Relaxed crystal structures

Na5PuO6 (C2/m), relaxed in r2SCAN:
{"group": "C2/m", "cell": {"a": 5.769, "b": 9.918, "c": 5.698, "beta": 110.42}, "sites": [["Na", "2a", 0, 0, 0], ["Na", "4g", 0, 0.3249, 0], ["Na", "4h", 0, 0.1669, 0.5], ["Pu", "2d", 0, 0.5, 0.5], ["O", "4i", 0.2898, 0, 0.7108], ["O", "8j", 0.218, 0.3556, 0.7234]]}

Na3VO4 (I-42m), no spin, relaxed in r2SCAN:
{"group": "I-42m", "cell": {"a": 5.781, "c": 6.555}, "sites": [["V", "2a", 0, 0, 0], ["Na", "2b", 0, 0, 0.5], ["Na", "4d", 0, 0.5, 0.25], ["O", "8i", 0.1731, 0.1731, 0.1482]]}

Na5Re3O12 (R-3), relaxed in r2SCAN:
{"group": "R-3", "cell": {"a": 10.944, "c": 6.712}, "sites": [["Na", "3a", 0, 0, 0], ["Na", "3b", 0, 0, 0.5], ["Na", "9e", 0.5, 0, 0], ["Re", "9d", 0.5, 0, 0.5], ["O", "18f", 0.183, 0.1297, 0.3143], ["O", "18f", 0.0253, 0.2584, 0.0505]]}

Na5Pu3O12 (R-3), relaxed in r2SCAN:
{"group": "R-3", "cell": {"a": 11.589, "c": 7.14}, "sites": [["Na", "3a", 0, 0, 0], ["Na", "3b", 0, 0, 0.5], ["Na", "9e", 0.5, 0, 0], ["Pu", "9d", 0.5, 0, 0.5], ["O", "18f", 0.1844, 0.1355, 0.3027], ["O", "18f", 0.0343, 0.2615, 0.0676]]}

Na5U3O12 (R-3), no spin, relaxed in r2SCAN:
{"group": "R-3", "cell": {"a": 11.725, "c": 7.211}, "sites": [["Na", "3a", 0, 0, 0], ["Na", "3b", 0, 0, 0.5], ["Na", "9e", 0.5, 0, 0], ["U", "9d", 0.5, 0, 0.5], ["O", "18f", 0.1863, 0.14, 0.3096], ["O", "18f", 0.0338, 0.2592, 0.0696]]}

Na5Ir3O12 (R-3), relaxed in r2SCAN:
{"group": "R-3", "cell": {"a": 10.752, "c": 6.894}, "sites": [["Na", "3a", 0, 0, 0], ["Na", "3b", 0, 0, 0.5], ["Na", "9e", 0.5, 0, 0], ["Ir", "9d", 0.5, 0, 0.5], ["O", "18f", 0.1707, 0.1237, 0.2918], ["O", "18f", 0.0333, 0.2738, 0.0652]]}

Na2CrO4 (I-4), relaxed in r2SCAN:
{"group": "I-4", "cell": {"a": 5.97, "c": 5.96}, "sites": [["Cr", "2a", 0, 0, 0], ["Na", "2b", 0, 0, 0.5], ["Na", "2c", 0, 0.5, 0.25], ["O", "8g", 0.1503, 0.1645, 0.1618]]}

Na5Ir3O12 (P-6), relaxed in r2SCAN:
{"group": "P-6", "cell": {"a": 9.97, "c": 3.085}, "sites": [["Na", "1a", 0, 0, 0], ["Na", "1f", "2/3", "1/3", 0.5], ["Na", "3k", 0.6523, -0.0083, 0.5], ["Ir", "3j", 0.3238, 0.0378, 0], ["O", "3k", 0.2132, 0.0684, 0.5], ["O", "3k", 0.4341, 0.0155, 0.5], ["O", "3j", 0.453, 0.2469, 0], ["O", "3j", 0.181, 0.8363, 0]]}

Na5Pu3O12 (P-6), relaxed in r2SCAN:
{"group": "P-6", "cell": {"a": 9.818, "c": 3.415}, "sites": [["Na", "1c", "1/3", "2/3", 0], ["Na", "1f", "2/3", "1/3", 0.5], ["Na", "3k", 0.6954, -0.0036, 0.5], ["Pu", "3j", 0.3295, 0.0133, 0], ["O", "3k", 0.2081, 0.029, 0.5], ["O", "3k", 0.4551, -0.0029, 0.5], ["O", "3j", 0.4512, 0.2322, 0], ["O", "3j", 0.198, 0.7939, 0]]}

Na6O(O2)2 (R3m), relaxed in r2SCAN:
{"group": "R3m", "cell": {"a": 3.763, "c": 34.92}, "sites": [["Na", "3a", 0, 0, 0.6855], ["Na", "3a", 0, 0, 0.0752], ["Na", "3a", 0, 0, 0.4661], ["Na", "3a", 0, 0, 0.1921], ["Na", "3a", 0, 0, 0.9173], ["Na", "3a", 0, 0, 0.3076], ["O", "3a", 0, 0, 0.011], ["O", "3a", 0, 0, 0.7719], ["O", "3a", 0, 0, 0.8163], ["O", "3a", 0, 0, 0.5561], ["O", "3a", 0, 0, 0.6004]]}

K2Na2O(O2) (P-6m2), relaxed in r2SCAN:
{"group": "P-6m2", "cell": {"a": 3.861, "c": 8.702}, "sites": [["K", "2g", 0, 0, 0.2244], ["Na", "1e", "2/3", "1/3", 0], ["Na", "1d", "1/3", "2/3", 0.5], ["O", "1c", "1/3", "2/3", 0], ["O", "2i", "2/3", "1/3", 0.4119]]}

K4Na4O(O2)3 (P-6m2), relaxed in r2SCAN:
{"group": "P-6m2", "cell": {"a": 3.833, "c": 18.447}, "sites": [["K", "2g", 0, 0, 0.1063], ["K", "2g", 0, 0, 0.3685], ["Na", "1e", "2/3", "1/3", 0], ["Na", "2h", "1/3", "2/3", 0.2367], ["Na", "1f", "2/3", "1/3", 0.5], ["O", "1c", "1/3", "2/3", 0], ["O", "2i", "2/3", "1/3", 0.1954], ["O", "2i", "2/3", "1/3", 0.2785], ["O", "2h", "1/3", "2/3", 0.4585]]}

Na5Pu3O12 (R3), relaxed in r2SCAN:
{"group": "R3", "cell": {"a": 11.592, "c": 7.138}, "sites": [["Na", "3a", 0, 0, 0.077], ["Na", "3a", 0, 0, 0.5568], ["Na", "9b", 0.4982, -0.0016, 0.0535], ["Pu", "9b", 0.5002, 0.0005, 0.5506], ["O", "9b", 0.1832, 0.1345, 0.3529], ["O", "9b", 0.8139, 0.8632, 0.7465], ["O", "9b", 0.0346, 0.2612, 0.1187], ["O", "9b", 0.9661, 0.7385, 0.9834]]}

K2Na2O(O2) (P-6m2), relaxed in HSE06:
{"group": "P-6m2", "cell": {"a": 3.876, "c": 8.758}, "sites": [["K", "2g", 0, 0, 0.2252], ["Na", "1e", "2/3", "1/3", 0], ["Na", "1d", "1/3", "2/3", 0.5], ["O", "1c", "1/3", "2/3", 0], ["O", "2i", "2/3", "1/3", 0.4141]]}
